Relaxed crystal structures

La2RhGe3 (P-6m2), relaxed in r2SCAN:
{"group": "P-6m2", "cell": {"a": 4.315, "c": 8.645}, "sites": [["La", "2g", 0, 0, 0.2368], ["Rh", "1c", "1/3", "2/3", 0], ["Ge", "1e", "2/3", "1/3", 0], ["Ge", "1d", "1/3", "2/3", 0.5], ["Ge", "1f", "2/3", "1/3", 0.5]]}

Ta6BeGe (Pm-3), relaxed in r2SCAN:
{"group": "Pm-3", "cell": {"a": 5.107}, "sites": [["Be", "1a", 0, 0, 0], ["Ge", "1b", 0.5, 0.5, 0.5], ["Ta", "6f", 0.2485, 0, 0.5]]}

Ti2MoGe (Fm-3m), relaxed in r2SCAN:
{"group": "Fm-3m", "cell": {"a": 6.261}, "sites": [["Ge", "4a", 0, 0, 0], ["Mo", "4b", 0.5, 0.5, 0.5], ["Ti", "8c", 0.25, 0.25, 0.25]]}

Ti6OsGe (Pm-3), relaxed in r2SCAN:
{"group": "Pm-3", "cell": {"a": 5.03}, "sites": [["Os", "1a", 0, 0, 0], ["Ge", "1b", 0.5, 0.5, 0.5], ["Ti", "6f", 0.2487, 0, 0.5]]}

Re2Al3Ge (P4mm), relaxed in PBE:
{"group": "P4mm", "cell": {"a": 3.24, "c": 8.329}, "sites": [["Re", "1a", 0, 0, 0], ["Re", "1b", 0.5, 0.5, 0.4928], ["Ge", "1b", 0.5, 0.5, 0.1588], ["Al", "1a", 0, 0, 0.3348], ["Al", "1a", 0, 0, 0.6544], ["Al", "1b", 0.5, 0.5, 0.8275]]}

Re2Al3Ge (P4mm), relaxed in r2SCAN:
{"group": "P4mm", "cell": {"a": 3.218, "c": 8.274}, "sites": [["Re", "1a", 0, 0, 0], ["Re", "1b", 0.5, 0.5, 0.4912], ["Ge", "1b", 0.5, 0.5, 0.158], ["Al", "1a", 0, 0, 0.3335], ["Al", "1a", 0, 0, 0.6532], ["Al", "1b", 0.5, 0.5, 0.8273]]}

Re2Ga3Ge (P4mm), relaxed in PBE:
{"group": "P4mm", "cell": {"a": 3.266, "c": 8.35}, "sites": [["Re", "1a", 0, 0, 0], ["Re", "1b", 0.5, 0.5, 0.491], ["Ge", "1b", 0.5, 0.5, 0.1559], ["Ga", "1a", 0, 0, 0.3334], ["Ga", "1a", 0, 0, 0.6568], ["Ga", "1b", 0.5, 0.5, 0.8241]]}

MoReAl2Ge2 (P4mm), relaxed in r2SCAN:
{"group": "P4mm", "cell": {"a": 3.244, "c": 8.314}, "sites": [["Re", "1a", 0, 0, 0], ["Mo", "1b", 0.5, 0.5, 0.5016], ["Ge", "1b", 0.5, 0.5, 0.1558], ["Al", "1a", 0, 0, 0.327], ["Ge", "1a", 0, 0, 0.6605], ["Al", "1b", 0.5, 0.5, 0.833]]}

Re2Al3Ge (Amm2), relaxed in r2SCAN:
{"group": "Amm2", "cell": {"a": 4.545, "b": 4.553, "c": 8.283}, "sites": [["Re", "2a", 0, 0, -0.0036], ["Re", "2b", 0.5, 0, 0.5], ["Ge", "2a", 0, 0, 0.3389], ["Al", "2a", 0, 0, 0.6661], ["Al", "2b", 0.5, 0, 0.8367], ["Al", "2b", 0.5, 0, 0.1608]]}

Ca2ZnAlGe2 (P-6m2), relaxed in PBE:
{"group": "P-6m2", "cell": {"a": 4.265, "c": 8.708}, "sites": [["Ca", "2g", 0, 0, 0.2381], ["Zn", "1c", "1/3", "2/3", 0], ["Ge", "1e", "2/3", "1/3", 0], ["Ge", "1d", "1/3", "2/3", 0.5], ["Al", "1f", "2/3", "1/3", 0.5]]}

Sr2ZnAlGe2 (P-6m2), relaxed in r2SCAN:
{"group": "P-6m2", "cell": {"a": 4.294, "c": 9.434}, "sites": [["Sr", "2g", 0, 0, 0.2379], ["Zn", "1c", "1/3", "2/3", 0], ["Ge", "1e", "2/3", "1/3", 0], ["Ge", "1d", "1/3", "2/3", 0.5], ["Al", "1f", "2/3", "1/3", 0.5]]}

Ba2ZnAlGe2 (P-6m2), relaxed in PBE:
{"group": "P-6m2", "cell": {"a": 4.409, "c": 10.139}, "sites": [["Ba", "2g", 0, 0, 0.2406], ["Zn", "1c", "1/3", "2/3", 0], ["Ge", "1e", "2/3", "1/3", 0], ["Ge", "1d", "1/3", "2/3", 0.5], ["Al", "1f", "2/3", "1/3", 0.5]]}

Ba2ZnAlGe2 (P3m1), relaxed in PBEsol:
{"group": "P3m1", "cell": {"a": 4.345, "c": 9.952}, "sites": [["Ba", "1a", 0, 0, 0.241], ["Ba", "1a", 0, 0, 0.76], ["Zn", "1b", "1/3", "2/3", -0.0027], ["Ge", "1c", "2/3", "1/3", 0.0029], ["Al", "1b", "1/3", "2/3", 0.5131], ["Ge", "1c", "2/3", "1/3", 0.4881]]}
